Relaxed structures from a DFT study of CH3NCH2 adsorbed on Si-terminated PtSi(011) (axes b < a < c)

They can include metastable forms and reference structures, such as a clean host or a free molecule. Learned potentials proposed many of the starting structures, and made any amorphous part.

A slab (C2H5NPt48Si48), relaxed in rev-vdW-DF2 with the first 48 atoms held:
104
Lattice="13.2958 0 0 -5.9615 11.8844 0 0 0 25" pbc="T T F"
Si 6.135 1.099 6
Si 12.101 1.52 6
Si 1.321 4.07 6
Si 7.286 4.491 6
Si -3.494 7.041 6
Si 2.472 7.462 6
Si 4.988 10.012 6
Si -2.342 10.433 6
Pt 3.877 0.831 6.859
Pt 8.06 2.352 6.859
Pt -0.938 3.802 6.859
Pt 3.245 5.323 6.859
Pt 7.544 6.773 6.859
Pt -1.569 8.294 6.859
Pt 2.729 9.744 6.859
Pt 6.912 11.265 6.859
Pt 10.164 0.376 7.21
Pt 1.167 1.826 7.21
Pt 5.35 3.347 7.21
Pt 9.648 4.797 7.21
Pt 0.535 6.318 7.21
Pt 4.834 7.768 7.21
Pt -4.279 9.289 7.21
Pt 0.019 10.739 7.21
Si 7.906 0.108 8.069
Si 10.422 2.658 8.069
Si 3.091 3.079 8.069
Si 5.607 5.629 8.069
Si -1.723 6.051 8.069
Si 0.793 8.601 8.069
Si 6.758 9.022 8.069
Si -4.021 11.572 8.069
Si 4.608 0.151 9.099
Si 7.124 2.701 9.099
Si -0.206 3.122 9.099
Si 2.31 5.672 9.099
Si 8.275 6.093 9.099
Si -2.505 8.643 9.099
Si 3.461 9.065 9.099
Si 5.977 11.615 9.099
Pt 0.567 0.984 9.958
Pt 4.866 2.433 9.958
Pt 9.049 3.955 9.958
Pt 0.051 5.405 9.958
Pt 4.234 6.926 9.958
Pt 8.533 8.376 9.958
Pt -0.58 9.897 9.958
Pt 3.719 11.347 9.958
Pt 6.945 0.507 10.227
Pt 1.528 7.882 10.245
Pt 11.172 1.953 10.302
Pt 2.137 3.447 10.266
Pt 6.358 4.937 10.266
Pt -2.67 6.419 10.278
Pt 5.814 9.383 10.261
Pt -3.271 10.876 10.262
Si 1.719 10.213 10.972
Si 2.83 1.3 11.117
Si 8.947 1.641 11.134
Si -1.972 4.271 11.132
Si 4.129 4.602 11.126
Si 6.526 7.237 11.112
Si 7.793 10.554 11.134
Si -0.692 7.572 11.172
Si -0.505 1.217 12.318
Si 5.514 1.666 12.269
Si 8.068 4.202 12.29
Si 0.688 4.616 12.305
Si 3.234 7.101 12.266
Si 9.232 7.597 12.306
Si -1.622 10.126 12.306
Si 4.395 10.544 12.277
Pt 0.39 11.334 12.842
Pt 1.513 2.425 13.028
Pt 5.22 8.344 13.015
Pt 2.446 9.277 12.983
Pt 5.73 3.948 13.052
Pt 10.043 5.433 13.068
Pt 0.88 6.905 13.123
Pt -3.921 9.896 13.075
Pt 3.562 0.433 13.196
Pt 10.447 0.876 13.249
Pt 7.842 1.916 13.209
Pt -1.286 3.362 13.219
Pt 3.011 4.854 13.211
Pt 7.259 6.361 13.192
Pt 6.676 10.814 13.22
Pt -1.743 7.902 13.322
Si 0.296 9.202 14.131
Si 2.441 11.528 14.125
Si 1.277 0.193 14.167
Si 3.804 2.71 14.165
Si 9.742 3.166 14.19
Si -1.007 5.669 14.182
Si 4.97 6.101 14.155
Si 7.46 8.643 14.168
N 2.019 10.856 15.678
C 0.829 9.985 15.85
H -0.009 10.552 16.292
H 1.091 9.161 16.539
H 3.679 11.695 16.656
C 2.827 11.036 16.877
H 3.222 10.07 17.239
H 2.234 11.492 17.689

A slab (C2H5NPt48Si48), relaxed in rev-vdW-DF2 with the first 48 atoms held:
104
Lattice="13.2958 0 0 -5.9615 11.8844 0 0 0 25" pbc="T T F"
Si 6.135 1.099 6
Si 12.101 1.52 6
Si 1.321 4.07 6
Si 7.286 4.491 6
Si -3.494 7.041 6
Si 2.472 7.462 6
Si 4.988 10.012 6
Si -2.342 10.433 6
Pt 3.877 0.831 6.859
Pt 8.06 2.352 6.859
Pt -0.938 3.802 6.859
Pt 3.245 5.323 6.859
Pt 7.544 6.773 6.859
Pt -1.569 8.294 6.859
Pt 2.729 9.744 6.859
Pt 6.912 11.265 6.859
Pt 10.164 0.376 7.21
Pt 1.167 1.826 7.21
Pt 5.35 3.347 7.21
Pt 9.648 4.797 7.21
Pt 0.535 6.318 7.21
Pt 4.834 7.768 7.21
Pt -4.279 9.289 7.21
Pt 0.019 10.739 7.21
Si 7.906 0.108 8.069
Si 10.422 2.658 8.069
Si 3.091 3.079 8.069
Si 5.607 5.629 8.069
Si -1.723 6.051 8.069
Si 0.793 8.601 8.069
Si 6.758 9.022 8.069
Si -4.021 11.572 8.069
Si 4.608 0.151 9.099
Si 7.124 2.701 9.099
Si -0.206 3.122 9.099
Si 2.31 5.672 9.099
Si 8.275 6.093 9.099
Si -2.505 8.643 9.099
Si 3.461 9.065 9.099
Si 5.977 11.615 9.099
Pt 0.567 0.984 9.958
Pt 4.866 2.433 9.958
Pt 9.049 3.955 9.958
Pt 0.051 5.405 9.958
Pt 4.234 6.926 9.958
Pt 8.533 8.376 9.958
Pt -0.58 9.897 9.958
Pt 3.719 11.347 9.958
Pt 11.156 1.94 10.245
Pt -2.684 6.449 10.226
Pt 6.958 0.477 10.278
Pt 2.147 3.441 10.261
Pt 6.357 4.934 10.262
Pt 1.543 7.895 10.301
Pt 5.804 9.389 10.266
Pt -3.271 10.88 10.266
Si -1.948 4.271 10.973
Si 2.859 1.295 11.112
Si 4.126 4.612 11.134
Si 6.497 7.242 11.117
Si -0.682 7.583 11.134
Si 1.695 10.213 11.132
Si 7.796 10.545 11.126
Si 8.937 1.63 11.172
Si -0.434 1.159 12.266
Si 5.565 1.655 12.306
Si 8.006 4.184 12.306
Si 0.728 4.602 12.277
Si 3.161 7.16 12.318
Si 9.181 7.609 12.269
Si -1.561 10.144 12.29
Si 4.355 10.559 12.305
Pt 10.018 5.392 12.841
Pt 1.552 2.402 13.015
Pt -1.222 3.336 12.984
Pt 5.18 8.367 13.028
Pt 10.508 0.964 13.123
Pt 5.707 3.954 13.075
Pt -3.899 9.891 13.052
Pt 0.414 11.376 13.068
Pt 3.591 0.419 13.192
Pt 3.008 4.872 13.22
Pt 7.228 6.376 13.196
Pt 0.818 6.819 13.249
Pt -1.787 7.859 13.209
Pt 2.381 9.305 13.219
Pt 6.678 10.797 13.211
Pt 7.886 1.96 13.323
Si 9.923 3.261 14.131
Si -1.228 5.586 14.125
Si 1.302 0.16 14.155
Si 3.792 2.702 14.168
Si 4.943 6.135 14.167
Si 7.471 8.653 14.165
Si 0.113 9.108 14.19
Si 2.66 11.612 14.182
N -1.655 4.922 15.68
C 10.455 4.045 15.85
H 9.614 4.609 16.293
H 10.72 3.222 16.539
H -0.015 5.788 16.666
C -0.865 5.126 16.886
H -0.467 4.168 17.267
H -1.472 5.589 17.683
